Relaxed surfaces of MoTiC2 (P21/c)

Miller indices refer to the conventional cell with roughly a = 5.3 Å, b = 6.1 Å, c = 5.3 Å, beta = 109.4°. A slab's termination, or an adsorbate's site, needn't be the most stable one. Unless it was free, the lattice is the bulk crystal's, which may come from another functional.

A (10-1) slab (24 C, 12 Mo and 12 Ti atoms), relaxed in r2SCAN:
48
Lattice="6.1291 0 0 0 6.1304 0 0 0 25.5927" pbc="T T F"
C 5.364 2.299 7.273
C 2.299 5.363 7.272
C 2.298 2.298 7.404
C 5.364 5.363 7.406
Ti 0.766 0.763 7.46
Mo 3.828 0.77 7.547
Ti 3.832 3.834 7.455
Mo 0.77 3.827 7.551
C 0.766 0.765 9.49
C 0.768 3.83 9.55
C 3.832 3.831 9.487
C 3.83 0.767 9.551
Ti 2.304 2.299 9.577
Mo 5.354 2.297 9.602
Mo 2.308 5.365 9.606
Ti 5.359 5.363 9.57
Mo 0.745 0.757 11.701
Ti 3.829 0.768 11.707
C 2.298 2.299 11.706
Ti 0.768 3.829 11.697
Mo 3.852 3.84 11.705
C 5.364 5.363 11.702
C 5.362 2.298 11.753
C 2.299 5.363 11.75
C 3.83 0.766 13.842
C 0.767 3.83 13.84
C 0.765 0.766 13.891
Mo 2.277 2.289 13.887
Ti 5.361 2.3 13.896
C 3.831 3.83 13.887
Ti 2.3 5.361 13.886
Mo 5.384 5.371 13.892
Ti 0.771 0.766 16.023
Mo 3.821 0.764 15.987
C 5.361 2.299 16.043
Mo 0.775 3.832 15.991
Ti 3.825 3.83 16.016
C 2.299 5.362 16.042
C 2.297 2.297 16.106
C 5.363 5.364 16.103
Mo 5.359 2.302 18.042
Mo 2.301 5.358 18.045
Ti 2.297 2.295 18.137
Ti 5.363 5.366 18.133
C 0.765 0.766 18.187
C 3.831 3.83 18.188
C 3.83 0.765 18.321
C 0.765 3.83 18.32

A (121) slab (40 C, 20 Mo and 20 Ti atoms), relaxed in r2SCAN:
80
Lattice="8.6688 0 0 -0.0005 8.6543 0 0 0 23.4397" pbc="T T F"
C 3.244 1.066 7.306
C 7.591 1.066 7.327
C 1.077 7.589 7.328
C 5.424 7.589 7.305
Ti 1.081 1.089 7.438
Ti 5.42 1.08 7.439
C 1.086 3.242 7.362
C 5.414 3.246 7.357
C 3.254 5.408 7.357
C 7.582 5.413 7.361
Ti 3.247 7.574 7.439
Ti 7.588 7.568 7.437
Mo 3.255 3.253 7.557
Mo 7.583 3.259 7.575
Mo 1.083 5.394 7.575
Mo 5.415 5.404 7.557
Mo 3.297 1.041 9.489
Mo 7.536 1.039 9.51
C 1.086 1.099 9.512
C 5.416 1.114 9.519
C 3.251 7.54 9.519
Mo 1.131 7.616 9.51
Mo 5.371 7.614 9.489
C 7.581 7.557 9.512
Ti 1.084 3.193 9.599
Ti 5.418 3.223 9.599
C 3.255 3.266 9.557
C 7.582 3.275 9.559
C 1.085 5.38 9.558
Ti 3.25 5.432 9.601
C 5.413 5.389 9.557
Ti 7.583 5.462 9.597
Ti 1.083 1.043 11.731
C 3.251 1.047 11.717
Ti 5.416 1.043 11.709
C 7.585 1.048 11.723
Mo 7.583 3.15 11.672
C 1.083 3.204 11.718
C 5.417 3.203 11.722
Mo 1.081 5.505 11.671
C 3.25 5.45 11.722
C 7.585 5.451 11.717
C 1.082 7.608 11.723
Ti 3.25 7.611 11.709
C 5.416 7.607 11.717
Ti 7.585 7.611 11.73
Mo 3.252 3.149 11.768
Mo 5.419 5.505 11.768
Ti 1.083 3.223 13.839
Ti 5.418 3.193 13.842
Ti 7.584 5.432 13.84
Ti 3.249 5.461 13.841
Mo 3.201 1.038 13.93
C 1.082 1.114 13.92
C 5.421 1.098 13.928
C 3.248 3.274 13.881
C 7.588 3.266 13.883
C 1.078 5.388 13.883
C 5.419 5.38 13.881
C 7.585 7.54 13.92
C 3.247 7.556 13.928
Mo 5.466 7.616 13.93
Mo 7.63 1.041 13.951
Mo 1.036 7.614 13.951
Mo 3.25 3.26 15.865
Mo 7.587 3.251 15.883
Mo 1.078 5.402 15.883
Mo 5.419 5.395 15.865
Ti 1.086 1.081 16.001
Ti 5.414 1.087 16.002
Ti 3.252 7.566 16.002
Ti 7.582 7.574 16.001
C 3.256 1.066 16.112
C 7.578 1.066 16.135
C 1.079 3.247 16.082
C 5.42 3.241 16.078
C 3.247 5.412 16.078
C 7.588 5.408 16.082
C 1.089 7.589 16.134
C 5.411 7.588 16.112
